Relaxed structures from a DFT study of randomly placed O atoms on C sites in TaC (Fm-3m); 2.9 per 100 lattice sites, or 6% of the C sites

They can include metastable forms, forms that only their symmetry keeps from distorting, and reference structures, such as a clean host or a free molecule. Many lattices were held, and may come from another functional. Learned potentials proposed many of the starting structures, and made any amorphous part.

A periodic cell (98 C, 6 O and 104 Ta atoms), relaxed in PBEsol with the lattice free:
208
Lattice="6.6701 -8.8934 6.6752 -11.1171 -6.6733 -0.0041 4.4405 -6.6695 -11.1183" pbc="T T T"
Ta -2.242 -11.096 -9.036
C -4.457 -15.564 -8.9
Ta -4.449 -13.318 -8.87
C -2.232 -13.327 -8.877
Ta -0.017 -13.302 -8.877
C -4.437 -11.103 -8.909
C -0.022 -11.115 -8.896
Ta 2.215 -11.115 -8.904
C -2.238 -8.897 -8.896
Ta -0.014 -8.915 -8.869
C 2.221 -8.898 -8.9
Ta 4.448 -8.898 -8.904
Ta 2.229 -6.689 -8.893
C 4.446 -6.679 -8.888
Ta 0.014 -15.574 -6.807
Ta 2.226 -4.453 -6.802
C 0.014 -17.774 -6.65
Ta -2.219 -17.74 -6.672
Ta -4.455 -15.574 -6.688
C -2.212 -15.578 -6.653
Ta -2.206 -13.486 -6.659
C -4.44 -13.325 -6.672
C -0.012 -13.345 -6.662
C 4.439 -13.34 -6.671
Ta 6.657 -13.335 -6.672
C -6.704 -11.123 -6.661
Ta -4.57 -11.105 -6.698
O -2.23 -11.117 -6.686
Ta 0.131 -11.123 -6.691
C 2.23 -11.118 -6.672
Ta 4.405 -11.111 -6.675
C 6.649 -11.116 -6.678
C -4.441 -8.918 -6.66
C -0.006 -8.905 -6.671
Ta 2.213 -8.87 -6.698
C 4.439 -8.893 -6.674
Ta -2.205 -8.769 -6.677
Ta 0.012 -6.664 -6.662
C 2.219 -6.656 -6.663
C 2.208 -15.585 -6.65
Ta 2.21 -13.379 -6.642
Ta 4.428 -6.672 -6.634
Ta -0.02 -22.207 -4.455
C -0.005 -20.024 -4.452
C 4.455 -15.564 -4.451
Ta -4.43 -13.326 -4.462
C -2.218 -13.336 -4.464
C 2.202 -13.324 -4.465
Ta -0.033 -13.19 -4.471
C -4.435 -11.11 -4.457
C -0.038 -11.108 -4.457
C -6.682 -8.901 -4.454
Ta -4.44 -8.882 -4.472
C -2.231 -8.902 -4.457
Ta -0.029 -8.94 -4.457
Ta 2.201 -6.803 -4.45
C -4.444 -6.661 -4.46
C 4.433 -6.66 -4.457
Ta 2.21 -20.149 -4.444
Ta -0.133 -17.913 -4.447
C -2.24 -17.781 -4.446
Ta 4.573 -17.782 -4.437
C 6.672 -17.781 -4.443
O 2.14 -17.714 -4.437
C -4.457 -15.57 -4.444
Ta -2.371 -15.555 -4.434
O 0.056 -15.643 -4.439
C 8.875 -15.573 -4.445
Ta 2.341 -15.466 -4.439
Ta 6.634 -15.54 -4.445
Ta 8.887 -13.352 -4.449
Ta 4.445 -13.335 -4.45
C 6.664 -13.34 -4.442
Ta -6.549 -11.109 -4.428
Ta 2.22 -11.099 -4.435
C 4.454 -11.115 -4.444
Ta 6.696 -11.142 -4.446
C 2.228 -8.902 -4.449
Ta 4.49 -8.905 -4.44
Ta -2.236 -6.672 -4.441
C 0.001 -6.672 -4.448
Ta -0.125 -4.439 -4.446
O 2.217 -4.441 -4.428
Ta -2.273 -11.111 -4.307
Ta 2.209 -13.371 -2.36
Ta 4.42 -6.645 -2.36
C 0.011 -17.772 -2.252
Ta -2.212 -13.369 -2.259
Ta -6.683 -8.926 -2.253
Ta 0.017 -20.009 -2.233
Ta -2.216 -17.762 -2.223
Ta -4.473 -15.558 -2.195
C -2.213 -15.568 -2.241
C 2.212 -15.576 -2.233
Ta 4.416 -15.569 -2.226
C 6.666 -15.567 -2.222
C 0.011 -13.358 -2.23
C -4.468 -13.344 -2.21
C 4.427 -13.342 -2.218
Ta 6.648 -13.338 -2.22
C 8.886 -13.343 -2.237
C -6.689 -11.129 -2.219
Ta -4.482 -11.126 -2.204
C -2.228 -11.114 -2.205
Ta 0.033 -11.138 -2.198
C 2.225 -11.131 -2.202
Ta 4.425 -11.128 -2.215
C 6.659 -11.113 -2.22
C -8.894 -8.908 -2.239
C -4.45 -8.892 -2.219
Ta -2.228 -8.878 -2.23
C -0.004 -8.894 -2.228
Ta 2.234 -8.873 -2.208
C 4.441 -8.877 -2.206
C -6.672 -6.675 -2.234
Ta -4.461 -6.681 -2.23
C -2.222 -6.67 -2.223
C 2.228 -6.663 -2.23
Ta 0.017 -6.639 -2.245
Ta -2.205 -4.447 -2.225
C 0.02 -4.445 -2.236
Ta 0.017 -2.257 -2.234
Ta 2.222 -17.792 -2.104
Ta 0.03 -15.552 -2.095
Ta 2.24 -4.468 -2.085
C -2.23 -17.806 0.012
Ta -0.024 -17.805 0.007
Ta 2.227 -15.675 -0.01
C -4.46 -15.556 0.003
Ta -2.232 -15.589 -0.022
C 0.006 -15.548 0.011
C 4.446 -15.537 0.003
Ta -4.303 -13.335 -0.003
C -2.23 -13.343 -0.002
Ta -0.155 -13.324 -0.002
O 2.19 -13.343 -0.011
Ta 4.555 -13.34 -0.002
C 6.697 -13.343 0.008
C -4.461 -11.126 0.003
Ta -2.233 -11.095 0.003
C 0.009 -11.124 0.002
C 4.446 -11.149 -0.001
Ta 6.682 -11.127 0.017
Ta -6.666 -10.993 -0.011
Ta 2.227 -10.992 0.009
Ta 4.445 -9.022 0.008
Ta -8.909 -8.862 -0.009
C -6.669 -8.888 0
Ta -4.433 -8.893 0.035
C -2.219 -8.886 -0.003
Ta -0.002 -8.904 -0.002
C 2.223 -8.878 0.007
C -8.893 -6.68 0
Ta -6.654 -6.707 0.001
C -4.43 -6.681 0.002
Ta -2.197 -6.668 -0.008
C -0.012 -6.68 -0.002
Ta 2.104 -6.704 -0.002
O 4.471 -6.678 0.005
C -6.683 -4.45 -0.019
Ta -4.443 -4.468 -0.027
C 2.232 -4.454 0.017
C -2.221 -4.448 -0.003
Ta -0.002 -4.445 0
Ta -2.252 -2.227 0.009
C -0.015 -2.213 -0.002
Ta -2.226 -17.655 2.231
Ta -4.483 -15.554 2.213
C -2.227 -15.562 2.221
Ta 0.025 -15.546 2.189
C -4.47 -13.35 2.213
C 0.026 -13.341 2.223
C 4.426 -13.34 2.226
Ta -4.474 -11.156 2.217
C -6.674 -11.134 2.206
C -2.224 -11.126 2.211
Ta 0.024 -11.136 2.212
C 2.224 -11.124 2.211
Ta 4.435 -11.113 2.223
C 6.678 -11.119 2.231
Ta -6.683 -8.901 2.235
C -4.446 -8.894 2.212
Ta -2.213 -8.879 2.228
C 0.006 -8.896 2.226
Ta 2.239 -8.873 2.23
C 4.442 -8.88 2.221
C -2.219 -6.667 2.225
Ta 0.01 -6.659 2.235
C 2.232 -6.673 2.218
Ta 2.237 -4.472 2.192
C 0.004 -4.444 2.226
Ta -2.227 -13.384 2.253
Ta 2.256 -13.346 2.356
Ta 4.432 -6.669 2.362
Ta -2.221 -11.11 4.315
C -4.448 -15.575 4.443
Ta -2.224 -15.561 4.447
Ta -4.431 -13.324 4.449
Ta 2.216 -11.114 4.427
Ta -0.013 -8.916 4.444
C 2.221 -8.893 4.446
Ta 4.455 -8.916 4.446
C -2.227 -13.329 4.467
Ta -0.028 -13.314 4.491
C 2.223 -13.345 4.462
C -0.015 -11.112 4.456
C 4.45 -11.12 4.456
C 4.448 -6.667 4.466

A periodic cell (98 C, 6 O and 104 Ta atoms), relaxed in PBEsol with the lattice free:
208
Lattice="-11.1169 0.0005 -6.6689 -4.4479 8.8878 8.8931 4.4486 8.8908 -8.8957" pbc="T T T"
C -6.697 8.908 -13.344
Ta -4.573 8.883 -13.342
C -8.883 4.446 -11.104
Ta -8.896 6.651 -11.083
C -6.67 6.652 -11.107
Ta -4.441 6.657 -11.149
Ta -6.686 8.876 -11.123
C -4.435 8.886 -11.124
C -0.011 8.887 -11.131
C -6.66 11.11 -11.132
Ta -4.418 11.111 -11.12
Ta -2.219 8.868 -10.981
Ta -8.893 11.131 -11.003
Ta -6.665 11.086 -9.027
Ta -9.029 4.415 -8.888
O -6.648 4.454 -8.895
C -8.882 6.652 -8.887
C -4.464 6.657 -8.903
Ta -2.225 6.67 -8.9
Ta -6.673 6.805 -8.901
Ta -8.898 8.914 -8.884
C -6.671 8.914 -8.884
Ta -4.457 8.901 -8.881
C -2.223 8.893 -8.881
Ta 0.023 8.903 -8.882
C 2.228 8.9 -8.884
C -8.891 11.099 -8.86
C -4.453 11.111 -8.882
Ta -2.211 11.138 -8.917
Ta -8.878 13.215 -8.888
C -6.674 13.34 -8.913
Ta -6.691 13.49 -6.806
Ta -8.87 2.225 -6.669
C -6.668 2.215 -6.67
C -8.894 4.449 -6.682
C -4.452 4.45 -6.686
Ta -2.224 4.435 -6.682
C -11.114 6.667 -6.673
Ta -8.881 6.66 -6.684
C -6.666 6.65 -6.682
Ta -4.454 6.656 -6.672
C -2.229 6.664 -6.67
Ta -0.013 6.665 -6.661
C 2.225 6.662 -6.668
Ta -6.681 8.779 -6.66
Ta 2.244 8.76 -6.675
Ta -11.113 8.871 -6.67
C -8.89 8.9 -6.668
C -4.46 8.901 -6.668
Ta -2.219 8.87 -6.697
C 0.022 8.895 -6.67
Ta -9.016 11.122 -6.675
Ta -4.299 11.122 -6.657
C -2.222 11.111 -6.67
Ta -0.145 11.107 -6.674
O 2.212 11.131 -6.659
C -8.871 13.339 -6.669
C -4.474 13.323 -6.661
Ta -11.095 13.356 -6.663
Ta -2.218 13.358 -6.682
C -11.099 15.562 -6.686
C -6.678 15.593 -6.685
Ta -6.671 4.454 -6.551
O -6.644 11.191 -6.598
Ta -8.869 15.558 -6.528
Ta -6.683 2.352 -4.463
Ta -8.899 4.428 -4.455
Ta -4.448 4.422 -4.452
C -2.223 4.449 -4.459
Ta 0.008 4.444 -4.453
C -8.901 6.668 -4.454
Ta -8.875 8.919 -4.456
Ta -4.459 8.91 -4.457
C -2.223 8.88 -4.455
Ta 0.022 8.897 -4.458
C 2.222 8.903 -4.461
C -8.87 11.132 -4.462
C -4.471 11.138 -4.457
C 0.007 11.112 -4.465
C -11.136 13.334 -4.464
O -6.68 13.315 -4.506
C -2.203 13.332 -4.451
Ta 0.007 13.334 -4.45
Ta -4.324 13.351 -4.459
Ta -6.655 15.519 -4.453
Ta -11.106 15.57 -4.452
Ta -11 2.238 -4.42
C -8.872 2.2 -4.444
C -4.464 2.196 -4.447
C -11.125 4.439 -4.439
C -6.673 4.481 -4.429
Ta -11.12 6.665 -4.437
Ta -6.663 6.687 -4.441
C -4.436 6.664 -4.446
Ta -2.219 6.671 -4.448
C -0.004 6.669 -4.448
C -11.112 8.881 -4.441
C -6.669 8.867 -4.442
Ta -11.115 11.085 -4.426
Ta -2.235 11.091 -4.42
Ta -9.005 13.325 -4.441
C 2.212 13.335 -4.447
C -8.874 15.552 -4.432
C -4.452 15.558 -4.448
Ta -6.667 10.967 -4.333
Ta -11.113 13.33 -2.338
C -6.673 2.193 -2.241
Ta -4.478 2.212 -2.237
C -2.227 2.226 -2.23
Ta 0.015 2.207 -2.229
C -8.895 4.448 -2.221
Ta -6.657 4.423 -2.243
C -4.431 4.446 -2.223
C -0.012 4.445 -2.22
Ta -11.151 4.46 -2.212
Ta -2.201 4.466 -2.226
C -11.114 6.676 -2.213
Ta -8.888 6.659 -2.247
C -6.672 6.661 -2.222
Ta -4.453 6.663 -2.227
C -2.223 6.671 -2.216
Ta 0.009 6.684 -2.239
Ta -11.135 8.894 -2.206
C -8.89 8.885 -2.223
Ta -6.654 8.893 -2.215
C -4.44 8.883 -2.219
Ta -2.233 8.885 -2.226
C -0.004 8.892 -2.226
Ta -13.326 11.131 -2.228
C -11.114 11.12 -2.205
Ta -8.902 11.128 -2.227
C -6.674 11.127 -2.226
Ta -4.451 11.115 -2.237
C -2.222 11.104 -2.217
Ta -0.003 11.114 -2.242
C -8.896 13.333 -2.222
C -4.456 13.332 -2.238
Ta -2.226 13.319 -2.223
C 0.016 13.35 -2.22
C -2.238 15.55 -2.227
C -6.658 15.561 -2.24
Ta -4.423 15.557 -2.238
Ta -0.128 15.554 -2.226
Ta -6.675 13.365 -2.117
Ta -2.23 2.216 -0.135
C -4.436 2.222 0.008
C -0.011 2.222 0.022
Ta -8.907 4.42 0.019
Ta -4.426 4.428 0.01
C -2.224 4.429 0.01
Ta -0.02 4.44 0.019
C -6.67 4.453 -0.011
O -13.381 6.679 -0.022
Ta -10.976 6.68 -0.004
C -8.878 6.672 -0.005
Ta -6.691 6.66 -0.004
C -4.459 6.666 -0.005
Ta -2.232 6.659 0.025
C -11.123 8.866 -0.021
Ta -8.888 8.916 0.011
C -6.667 8.881 -0.001
Ta -4.438 8.895 0.002
C -2.221 8.889 0
Ta -13.344 9.026 0.004
Ta -11.119 11.009 0.01
C -13.333 11.14 0
C -8.904 11.128 -0.001
Ta -6.667 11.088 -0.029
C -4.433 11.106 -0.002
Ta -2.197 11.119 0.001
C -0.009 11.109 -0.003
Ta -8.773 13.332 -0.007
C -6.653 13.326 0.013
Ta -4.47 13.324 -0.012
C -2.228 13.334 0.001
C -4.448 15.555 -0.002
Ta -2.228 15.558 -0.011
Ta -11.13 8.858 2.102
C -4.437 4.429 2.224
Ta -2.226 4.559 2.231
Ta -8.92 6.662 2.249
C -6.669 6.672 2.222
Ta -4.433 6.663 2.222
C -2.218 6.686 2.203
C -13.341 8.876 2.222
C -8.897 8.889 2.235
Ta -6.663 8.894 2.209
C -4.448 8.892 2.224
Ta -2.231 8.868 2.228
Ta -8.918 11.12 2.228
C -6.674 11.109 2.225
Ta -4.446 11.116 2.226
C -2.224 11.111 2.219
C -4.443 13.335 2.219
Ta -2.214 13.361 2.231
Ta -2.216 6.65 4.331
Ta -6.682 6.666 4.44
O -11.13 8.83 4.449
Ta -8.769 8.872 4.434
C -6.654 8.892 4.445
Ta -4.457 8.883 4.449
C -4.447 11.11 4.441
C -4.442 6.666 4.461
C -2.238 8.88 4.46
Ta -6.68 11.123 4.481
Ta -6.681 8.887 6.687
C -4.441 8.873 6.668
Ta -4.45 8.889 8.88

A periodic cell (98 C, 6 O and 104 Ta atoms), relaxed in PBEsol with the lattice free:
208
Lattice="-0.0008 -8.8949 8.8952 -4.4552 8.8915 8.8922 -13.3428 -2.2178 -2.2168" pbc="T T T"
C -13.34 -2.22 0
Ta -11.11 -2.22 0.01
C -8.9 -2.221 -0.002
Ta -6.692 -2.195 0.011
Ta -13.34 -0.016 -0.006
C -11.122 0 0
Ta -8.914 0.006 0.015
C -6.685 -0.004 0.002
Ta -4.453 -0.006 0.009
C -2.217 -0.001 0.008
Ta -4.448 -2.208 2.103
C -13.325 -4.463 2.244
Ta -11.153 -4.451 2.236
C -8.899 -4.441 2.227
Ta -13.358 -2.218 2.222
C -11.12 -2.224 2.227
Ta -8.883 -2.221 2.21
C -6.659 -2.212 2.245
C -2.239 -2.227 2.228
Ta -0.01 -2.208 2.229
C -13.326 0.009 2.225
Ta -11.155 -0.002 2.234
C -8.913 0.004 2.225
C -4.447 0.004 2.235
Ta -2.244 0 2.217
C -11.125 2.224 2.229
C -6.664 2.221 2.229
C -2.238 2.215 2.234
Ta -6.654 -4.434 2.267
Ta -6.662 0.026 2.254
Ta -4.436 -4.604 4.437
C -6.659 -4.418 4.443
Ta -11.08 -2.215 4.448
Ta -8.878 -0.007 4.437
Ta -4.459 0.001 4.434
C -2.251 -0.016 4.436
Ta -15.585 2.207 4.43
C -13.34 2.221 4.447
O -13.351 -6.666 4.457
Ta -10.995 -6.679 4.454
C -8.89 -6.668 4.456
Ta -6.714 -6.664 4.459
C -11.134 -4.454 4.45
Ta -8.915 -4.444 4.458
C -2.208 -4.42 4.456
Ta -13.341 -4.306 4.46
C -13.332 -2.208 4.457
C -8.914 -2.224 4.453
Ta -6.808 -2.18 4.464
O -4.454 -2.177 4.457
Ta -2.086 -2.248 4.457
Ta -13.362 -0.028 4.462
C -11.12 0.009 4.453
C -6.662 0.013 4.459
Ta -11.103 2.232 4.462
C -8.92 2.228 4.453
Ta -6.812 2.214 4.462
O -4.42 2.182 4.457
Ta -2.089 2.199 4.456
C -15.564 4.446 4.46
C -11.129 4.443 4.454
C -6.666 4.398 4.478
C -2.235 4.418 4.45
Ta -13.354 4.453 4.458
Ta -6.632 -4.443 6.532
Ta -2.37 -4.436 6.647
Ta -2.257 0.002 6.647
Ta -6.659 4.44 6.635
C -13.343 -8.883 6.66
Ta -11.136 -8.869 6.656
C -8.897 -8.893 6.679
C -11.139 -6.666 6.663
C -6.676 -6.661 6.684
Ta -4.446 -6.678 6.708
C -2.209 -6.661 6.663
Ta -8.9 -6.649 6.703
Ta -11.126 -4.461 6.655
C -13.344 -4.447 6.667
C -8.874 -4.444 6.694
C -4.476 -4.425 6.667
C -15.563 -2.216 6.675
Ta -13.353 -2.222 6.681
C -11.127 -2.22 6.675
Ta -8.9 -2.236 6.703
C -6.67 -2.226 6.664
C -2.221 -2.232 6.658
Ta -15.544 0.015 6.659
C -13.342 0.003 6.68
Ta -11.133 0.011 6.676
C -8.911 0.006 6.675
Ta -6.667 0.002 6.679
C -4.452 0.001 6.659
C -15.575 2.225 6.669
Ta -13.351 2.237 6.676
C -11.126 2.226 6.676
Ta -8.897 2.235 6.691
C -6.666 2.223 6.663
C -2.248 2.216 6.659
Ta -15.564 4.432 6.669
Ta -11.135 4.443 6.668
C -4.448 4.433 6.67
C -13.351 4.45 6.674
C -8.906 4.451 6.68
Ta -17.775 6.663 6.676
C -15.568 6.673 6.678
Ta -13.363 6.668 6.675
C -11.133 6.672 6.675
Ta -8.904 6.669 6.681
Ta -13.362 -6.663 6.803
Ta -4.459 -2.206 6.817
Ta -4.456 2.205 6.794
Ta -6.695 -2.1 8.794
Ta -6.698 -6.804 8.883
C -13.345 -6.673 8.907
Ta -11.095 -6.68 8.893
C -8.885 -6.654 8.901
C -4.466 -6.654 8.883
Ta -2.201 -6.655 8.87
C -15.546 -4.441 8.896
Ta -13.334 -4.436 8.898
C -11.141 -4.445 8.899
Ta -9.032 -4.427 8.905
Ta -4.328 -4.432 8.911
C -2.199 -4.445 8.888
Ta -15.583 -2.202 8.898
C -13.345 -2.212 8.898
Ta -11.109 -2.212 8.894
C -8.88 -2.227 8.914
C -4.475 -2.235 8.931
Ta -2.215 -2.231 8.866
C -15.565 0.005 8.895
Ta -13.354 0.013 8.903
C -11.133 0.007 8.895
Ta -8.911 -0.013 8.913
C -6.679 0.028 8.869
Ta -4.434 -0.016 8.906
Ta -15.55 2.225 8.902
C -13.342 2.225 8.896
Ta -11.135 2.232 8.891
C -8.918 2.225 8.896
Ta -6.696 2.212 8.887
C -4.445 2.222 8.904
Ta -13.345 4.442 8.898
Ta -8.905 4.449 8.904
C -6.679 4.439 8.892
C -15.573 4.451 8.896
C -11.125 4.456 8.906
Ta -4.455 4.459 8.927
Ta -6.667 6.648 8.874
C -8.908 6.668 8.88
C -4.448 6.667 8.893
O -6.672 -4.373 8.982
Ta -4.458 -6.668 10.972
Ta -6.68 0.115 10.997
Ta -13.345 -6.655 11.096
Ta -8.899 -6.655 11.103
Ta -15.571 -4.468 11.144
C -4.474 -4.453 11.123
C -13.346 -4.446 11.125
Ta -11.112 -4.442 11.141
C -8.86 -4.43 11.108
C -15.547 -2.223 11.122
Ta -13.343 -2.221 11.125
C -11.15 -2.219 11.121
Ta -9.026 -2.23 11.123
O -6.693 -2.229 11.115
Ta -4.32 -2.228 11.088
Ta -15.599 0.03 11.14
C -13.352 0.001 11.115
Ta -11.106 0.005 11.111
C -8.869 -0.016 11.127
C -4.481 -0.021 11.127
C -15.582 2.231 11.134
Ta -13.356 2.228 11.107
C -11.13 2.227 11.116
Ta -8.903 2.212 11.11
C -6.679 2.219 11.126
Ta -4.448 2.201 11.099
Ta -6.709 4.433 11.129
C -4.454 4.445 11.103
C -8.907 4.461 11.127
Ta -2.26 -4.477 11.151
Ta -6.649 -4.577 11.266
Ta -4.441 4.422 13.202
Ta -8.904 -4.42 13.334
Ta -4.452 -4.295 13.334
Ta -11.107 -2.248 13.346
C -8.877 -2.198 13.34
C -4.477 -2.202 13.314
O -6.682 -0.068 13.272
C -15.575 0.012 13.346
Ta -13.336 -0.014 13.34
C -11.14 -0.005 13.339
Ta -9.016 0.029 13.324
Ta -4.318 -0.047 13.326
C -8.901 2.196 13.346
C -4.462 2.199 13.337
Ta -15.576 -2.212 13.35
C -13.343 -2.222 13.35
Ta -6.641 2.354 13.373
Ta -6.692 -2.34 13.456
C -4.477 -0.019 15.55
Ta -4.458 2.075 15.539
C -6.675 -2.218 15.569
Ta -4.44 -2.186 15.552
Ta -11.115 0.002 15.555
C -8.893 -0.003 15.555
Ta -6.699 0.014 15.696
